Relaxed point defects in Ho2Au3Al4Si2 (Cmmm)

Each is one defect in a periodic cell, named by the atoms that it adds and removes. Nearby atoms may have rearranged, and its site needn't be the most stable one. Unless it was free, the lattice is the bulk crystal's, which may come from another functional.

One Ho vacancy (Al24Au18Ho11Si12), relaxed in r2SCAN:
65
Lattice="8.3766 0 4.1083 8.3766 0 -8.2166 -6.2825 12.0266 0" pbc="T T T"
Al 8.385 1.591 -6.159
Si 6.312 5.445 -6.158
Si 4.223 6.585 -6.155
Si 8.39 6.586 -6.153
Au 4.19 8.983 -6.166
Al 2.098 10.473 -6.173
Al 6.286 10.458 -6.165
Au 6.269 3.046 -6.148
Au 10.503 3.045 -6.142
Au 4.19 0.018 -4.109
Al 6.301 1.509 -4.107
Al 10.463 1.505 -4.099
Al 14.652 1.538 -4.107
Ho 8.379 4.326 -4.119
Ho 12.589 4.335 -4.095
Ho 4.192 4.352 -4.107
Ho 2.088 7.709 -4.118
Ho 6.293 7.711 -4.098
Ho 10.486 7.703 -4.095
Al -0.005 10.517 -4.114
Al 4.183 10.502 -4.108
Al 8.388 10.521 -4.102
Au 2.096 12.015 -4.106
Au 6.276 12.011 -4.108
Al 8.377 1.563 -2.056
Al 12.565 1.552 -2.068
Au 2.108 3.046 -2.068
Au 6.275 3.049 -2.056
Au 10.479 3.049 -2.052
Si 6.273 5.453 -2.053
Si -0.02 6.583 -2.078
Si 4.155 6.582 -2.068
Si 8.379 6.584 -2.058
Au -0.01 8.981 -2.071
Au 8.38 8.986 -2.054
Al -2.099 10.469 -2.059
Al 2.089 10.457 -2.052
Al 4.19 1.553 -2.041
Si 2.064 5.445 -2.05
Si 10.486 5.454 -2.046
Au 4.185 8.981 -2.05
Al 6.282 10.464 -2.048
Au 0 0.036 0.001
Al 2.1 1.537 0
Al 6.29 1.504 -0.01
Al 10.455 1.509 -0.002
Ho 4.165 4.334 -0.014
Ho 8.375 4.321 0.014
Ho -2.074 7.681 0.006
Ho 2.069 7.679 -0.006
Ho 6.267 7.696 -0.016
Al -4.196 10.522 -0.001
Al 0.004 10.497 -0.001
Al 4.194 10.517 0
Au -2.089 12.016 0
Au 2.094 12.018 -0.004
Au 6.251 3.042 2.035
Si 4.187 6.591 2.046
Al 4.189 1.526 2.055
Al 8.37 1.592 2.051
Si 2.101 5.446 2.06
Si 6.273 5.443 2.059
Au 0.009 8.985 2.07
Au 4.184 8.989 2.052
Al 2.094 10.482 2.065

One Au vacancy (Al24Au17Ho12Si12), relaxed in r2SCAN:
65
Lattice="8.3766 0 4.1083 8.3766 0 -8.2166 -6.2825 12.0266 0" pbc="T T T"
Al 8.363 1.553 -6.172
Au 10.458 3.042 -6.172
Au 6.277 3.06 -6.164
Si 6.347 5.477 -6.162
Si 4.208 6.575 -6.166
Si 8.386 6.774 -6.163
Au 4.251 8.984 -6.16
Al 6.385 10.406 -6.161
Al 2.116 10.452 -6.16
Al 8.375 10.44 -4.212
Au 4.191 0.003 -4.107
Au 8.371 0 -4.112
Al 6.28 1.52 -4.11
Al 10.475 1.509 -4.117
Al 14.661 1.525 -4.106
Ho 4.212 4.35 -4.112
Ho 8.37 4.382 -4.121
Ho 12.56 4.351 -4.11
Ho 2.091 7.718 -4.113
Ho 6.29 7.712 -4.098
Ho 10.469 7.701 -4.092
Al -0.002 10.483 -4.109
Al 4.187 10.522 -4.111
Au 6.299 12.015 -4.124
Al 12.572 1.554 -2.062
Au 10.467 3.03 -2.055
Au 6.287 3.055 -2.055
Si 2.091 5.447 -2.056
Si -0.003 6.59 -2.083
Si 4.186 6.595 -2.059
Au 4.187 8.997 -2.055
Au 8.388 8.993 -2.104
Al -2.119 10.454 -2.057
Al 2.081 10.47 -2.057
Al 6.293 10.469 -2.053
Al 4.202 1.552 -2.045
Al 8.368 1.551 -2.049
Au 2.105 3.041 -2.042
Si 10.479 5.442 -2.046
Si 6.286 5.458 -2.044
Si 8.383 6.589 -2.032
Au -0.012 8.994 -2.007
Al 2.093 1.497 0.001
Al 6.278 1.525 -0.001
Al 10.463 1.508 0.008
Ho 8.384 4.34 0.001
Ho 0 4.388 0.011
Ho 4.179 4.353 0.004
Ho -2.101 7.706 -0.015
Ho 2.08 7.709 -0.01
Ho 6.279 7.721 0.003
Al -4.188 10.513 0.001
Al 4.19 10.522 0.001
Au -2.081 12.009 0.014
Au 2.075 12.013 0.014
Al -0.004 10.439 0.105
Al 4.186 1.575 2.052
Al 8.377 1.573 2.059
Au 6.284 3.055 2.057
Si 2.033 5.462 2.06
Si 6.271 5.46 2.052
Si 4.163 6.579 2.054
Au 4.119 8.988 2.052
Al 1.989 10.41 2.054
Au 2.079 12.008 4.097

One Al vacancy (Al23Au18Ho12Si12), relaxed in r2SCAN:
65
Lattice="8.3766 0 4.1083 8.3766 0 -8.2166 -6.2825 12.0266 0" pbc="T T T"
Au 8.377 0.03 -8.165
Au 6.339 3.029 -6.16
Au 10.423 3.033 -6.168
Si 6.333 5.437 -6.16
Si 4.227 6.548 -6.162
Si 8.379 6.618 -6.166
Au 4.208 8.949 -6.161
Al 2.101 10.432 -6.162
Al 6.287 10.465 -6.16
Au 8.378 0.024 -4.155
Au 12.564 0 -4.11
Al 6.299 1.514 -4.124
Al 10.454 1.517 -4.134
Al 14.674 1.523 -4.091
Ho 4.204 4.326 -4.1
Ho 8.381 4.336 -4.086
Ho 12.569 4.329 -4.11
Ho 2.097 7.673 -4.116
Ho 6.286 7.68 -4.103
Ho 10.473 7.673 -4.099
Al 0.008 10.526 -4.139
Al 4.179 10.521 -4.141
Al 8.388 10.529 -4.07
Al 4.187 1.558 -2.053
Al 8.39 1.582 -2.084
Al 12.606 1.551 -2.056
Au 2.096 3.042 -2.058
Si 2.095 5.444 -2.057
Si -0.001 6.592 -2.068
Si 4.186 6.591 -2.061
Si 8.376 6.563 -2.052
Au 0.013 9 -2.078
Au 4.17 8.997 -2.08
Au 8.362 8.96 -2.051
Al -2.101 10.452 -2.054
Al 2.094 10.485 -2.061
Al 6.271 10.457 -2.057
Au 6.276 3.039 -2.046
Au 10.518 3.033 -2.049
Si 6.275 5.441 -2.043
Si 10.482 5.437 -2.045
Au 8.378 0.019 0
Al 2.076 1.516 0.019
Al 6.273 1.513 0.001
Al 10.478 1.511 0.002
Ho -0.006 4.35 -0.026
Ho 4.179 4.342 -0.007
Ho 8.376 4.317 0.002
Ho -2.08 7.699 -0.007
Ho 2.09 7.686 -0.005
Ho 6.259 7.698 0.003
Al -4.199 10.519 0.033
Al 0.006 10.509 -0.008
Al 4.182 10.499 0.003
Au -2.096 12.017 -0.001
Au 6.28 12.017 0.001
Au 6.235 3.05 2.045
Si 6.272 5.457 2.048
Al 4.156 1.557 2.054
Al 8.358 1.586 2.086
Si 2.051 5.443 2.051
Si 4.156 6.579 2.058
Au 0.017 9.019 2.079
Au 4.167 8.992 2.078
Al 2.098 10.496 2.065

One Si vacancy (Al24Au18Ho12Si11), relaxed in r2SCAN:
65
Lattice="8.3766 0 4.1083 8.3766 0 -8.2166 -6.2825 12.0266 0" pbc="T T T"
Al 8.368 1.556 -6.181
Au 6.294 3.092 -6.176
Au 10.444 3.082 -6.175
Si 6.338 5.539 -6.161
Si 4.19 6.573 -6.173
Au 4.164 8.975 -6.152
Al 6.272 10.402 -6.158
Al 2.086 10.466 -6.153
Au 4.195 0.022 -4.112
Au 8.372 0.017 -4.111
Al 6.284 1.544 -4.115
Al 10.481 1.517 -4.125
Al 14.662 1.52 -4.107
Ho 4.218 4.33 -4.101
Ho 8.378 4.319 -4.098
Ho 12.558 4.333 -4.111
Ho 2.093 7.681 -4.097
Ho 6.251 7.728 -4.093
Ho 10.511 7.731 -4.106
Al -0.001 10.521 -4.11
Al 4.18 10.513 -4.109
Al 8.372 10.458 -4.1
Au 6.296 12.01 -4.13
Al 12.583 1.565 -2.069
Au 10.478 3.026 -2.062
Si 2.078 5.446 -2.07
Si 4.192 6.574 -2.058
Si 8.414 6.581 -2.104
Au 0.003 8.979 -2.077
Au 4.19 8.983 -2.056
Al -2.085 10.476 -2.063
Al 2.098 10.467 -2.064
Al 6.28 10.47 -2.051
Al 8.377 1.545 -2.036
Al 4.195 1.559 -2.037
Au 2.095 3.041 -2.036
Au 6.291 3.049 -2.047
Si 6.311 5.45 -2.029
Si 10.493 5.421 -2.024
Si -0.028 6.583 -2.024
Au 8.371 8.975 -2.032
Al 2.091 1.5 0.006
Al 6.281 1.516 0.004
Al 10.46 1.516 0.01
Ho -0.001 4.339 -0.011
Ho 4.171 4.339 -0.003
Ho 8.391 4.328 0.003
Ho -2.135 7.732 -0.007
Ho 2.124 7.73 -0.017
Ho 6.278 7.68 -0.008
Al -4.187 10.498 0.002
Al -0.005 10.458 -0.006
Al 4.202 10.514 -0.003
Au -2.084 12.001 0.026
Au 2.08 11.994 0.018
Si 6.261 5.437 2.04
Au 4.215 8.978 2.044
Al 4.171 1.584 2.051
Al 8.373 1.562 2.054
Au 6.274 3.044 2.059
Si 2.038 5.532 2.061
Si 4.181 6.576 2.061
Au -0.001 8.897 2.056
Al 2.102 10.405 2.052
Au 2.08 11.994 4.09
